Relaxed crystal structures

Mg2VO3 (I4/mmm), relaxed in HSE06:
{"group": "I4/mmm", "cell": {"a": 3, "c": 12.723}, "sites": [["V", "2a", 0, 0, 0], ["Mg", "4e", 0, 0, 0.3333], ["O", "2b", 0, 0, 0.5], ["O", "4e", 0, 0, 0.1689]]}
